Relaxed structures: P63/mmc Li3P(0001) on P63/mmc SrCuAs(0001)

2 cells of Li3P(0001) on 2 of SrCuAs(0001), with [11-20] along [2-1-10]; the film is strained by +0.5% and +0.5% in the plane and +0.2% along its normal. The learned potential PET-MAD placed the film on the substrate, for up to three pairs of terminations. DFT then relaxed up to 6 Å on each side of the interface, with the rest of the substrate held and the rest of the film rigid, and the same atoms of each slab alone.

The interface (12 As, 12 Cu, 36 Li, 12 P and 12 Sr atoms), relaxed in r2SCAN+rVV10:
84
Lattice="-2.121 3.6737 0 -6.363 -3.6737 0 0 0 60.48" pbc="T T F"
Sr -6.303 -3.636 6.8
Cu -2.179 -1.258 8.492
As -2.147 1.211 8.478
As -4.235 -2.444 8.616
Cu -6.308 -1.192 8.63
Sr -4.231 0.007 10.661
Sr -0.011 -0.006 10.697
Cu -4.242 -2.449 12.791
As -6.363 -1.225 12.791
As -2.121 -1.225 12.791
Cu -2.121 1.225 12.791
Sr -4.242 0 14.919
Sr 0 0 14.919
As -4.242 -2.449 17.047
Cu -6.363 -1.225 17.047
Cu -2.121 -1.225 17.047
As -2.121 1.225 17.047
Sr -4.242 0 19.175
Sr 0 0 19.175
Cu -4.242 -2.449 21.304
As -6.363 -1.225 21.304
As -2.121 -1.225 21.304
Cu -2.121 1.225 21.304
Sr -4.242 0 23.431
Sr 0 0 23.431
As -4.242 -2.449 25.56
Cu -6.363 -1.225 25.56
Cu -2.121 -1.225 25.56
As -2.121 1.225 25.56
Sr -8.46 -0.009 27.671
Sr -4.264 -0.01 27.679
Cu -2.069 1.152 29.706
As -4.235 2.452 29.701
Cu -4.32 -2.449 29.883
As -6.378 -1.219 29.851
Li -2.157 2.894 31.373
Sr -4.222 0.284 31.821
Li -6.245 -2.166 32.385
Li -1.99 -0.632 33.848
P -2.014 1.835 33.767
P -4.176 -1.849 33.898
Li -6.311 -0.553 34.29
Li -6.337 -3.084 34.939
Li -4.102 0.618 35.017
Li -4.173 -1.858 36.348
Li -2.033 1.839 36.306
P -6.289 -3.077 37.535
Li -6.285 -0.626 37.597
Li -2.046 -0.625 37.55
P -4.167 0.599 37.562
Li -4.166 -1.852 38.811
Li -2.045 1.822 38.811
Li -6.287 -3.076 40.078
Li -4.166 0.598 40.078
P -4.166 -1.852 41.331
Li -6.287 -0.627 41.331
Li -2.045 -0.627 41.331
P -2.045 1.822 41.331
Li -6.287 -3.076 42.584
Li -4.166 0.598 42.584
Li -4.166 -1.852 43.851
Li -2.045 1.822 43.851
P -6.287 -3.076 45.104
Li -6.287 -0.627 45.104
Li -2.045 -0.627 45.104
P -4.166 0.598 45.104
Li -4.166 -1.852 46.357
Li -2.045 1.822 46.357
Li -6.287 -3.076 47.623
Li -4.166 0.598 47.623
P -4.166 -1.852 48.877
Li -6.287 -0.627 48.877
Li -2.045 -0.627 48.877
P -2.045 1.822 48.877
Li -6.289 -3.077 50.117
Li -4.168 0.596 50.117
Li -4.167 -1.854 51.349
Li -2.046 1.82 51.349
Li -6.286 -0.629 52.53
Li -2.044 -0.629 52.53
P -6.288 -3.081 52.643
P -4.167 0.592 52.643
Li -4.165 -1.854 53.774
Li -2.044 1.82 53.774

The strained slab of P63/mmc Li3P(0001) alone (36 Li and 12 P atoms), relaxed in r2SCAN+rVV10:
48
Lattice="-2.121 3.6737 0 -6.363 -3.6737 0 0 0 34.56" pbc="T T F"
Li -6.283 -3.087 6.703
Li -4.162 0.586 6.703
P -4.16 -1.862 7.824
P -2.039 1.812 7.824
Li -6.283 -0.638 7.924
Li -2.041 -0.638 7.924
Li -6.283 -3.087 9.133
Li -4.162 0.587 9.133
Li -4.161 -1.862 10.363
Li -2.04 1.811 10.363
P -6.284 -3.088 11.622
Li -6.283 -0.638 11.62
Li -2.041 -0.638 11.62
P -4.163 0.586 11.622
Li -4.161 -1.862 12.859
Li -2.04 1.812 12.859
Li -6.282 -3.086 14.126
Li -4.161 0.587 14.126
P -4.161 -1.862 15.379
Li -6.282 -0.637 15.379
Li -2.04 -0.637 15.379
P -2.04 1.812 15.379
Li -6.282 -3.086 16.632
Li -4.161 0.587 16.632
Li -4.161 -1.862 17.899
Li -2.04 1.812 17.899
P -6.282 -3.086 19.152
Li -6.282 -0.637 19.152
Li -2.04 -0.637 19.152
P -4.161 0.587 19.152
Li -4.161 -1.862 20.405
Li -2.04 1.812 20.405
Li -6.282 -3.086 21.672
Li -4.161 0.587 21.672
P -4.161 -1.862 22.925
Li -6.282 -0.637 22.925
Li -2.04 -0.637 22.925
P -2.04 1.812 22.925
Li -6.284 -3.087 24.165
Li -4.163 0.586 24.165
Li -4.162 -1.864 25.397
Li -2.041 1.81 25.397
Li -6.281 -0.64 26.578
Li -2.039 -0.64 26.578
P -6.283 -3.092 26.691
P -4.162 0.582 26.691
Li -4.16 -1.864 27.822
Li -2.039 1.81 27.822
